Relaxed surfaces of In2TeSe4 (I4/m)

Miller indices refer to the conventional cell with roughly a = 7.8 Å, c = 7.1 Å. A slab's termination, or an adsorbate's site, needn't be the most stable one. Unless it was free, the lattice is the bulk crystal's, which may come from another functional.

A (100) slab (4 In, 8 Se and 2 Te atoms), relaxed in r2SCAN+rVV10:
14
Lattice="6.9651 0 0 0 7.566 0 0 0 20.985" pbc="T T F"
Se 0 1.353 7.079
Se 3.483 6.226 7.253
In 1.722 0.155 8.501
In 5.243 0.155 8.501
Te 3.483 3.879 8.784
Se 0 6.221 9.965
Se 3.483 1.327 10.053
Se 0 2.456 10.932
Se 3.483 5.128 11.02
Te 0 7.47 12.201
In 1.76 3.628 12.484
In 5.205 3.628 12.484
Se 0 5.123 13.732
Se 3.483 2.43 13.906

A (100) slab with CO added as an adsorbate (1 C, 4 In, 1 O, 8 Se and 2 Te atoms), relaxed in r2SCAN+rVV10 with the first 7 atoms held:
16
Lattice="6.9651 0 0 0 7.566 0 0 0 20.985" pbc="T T F"
Se 0 1.353 5.829
Se 3.483 6.226 6.003
In 1.722 0.155 7.251
In 5.243 0.155 7.251
Te 3.483 3.879 7.534
Se 0 6.221 8.715
Se 3.483 1.327 8.803
Se 6.964 2.465 9.673
Se 3.479 5.124 9.774
Te 6.962 7.508 10.941
In 1.749 3.631 11.242
In 5.21 3.634 11.239
Se 6.962 5.138 12.488
Se 3.481 2.424 12.652
C 6.945 1.693 13.587
O 6.933 1.53 14.7
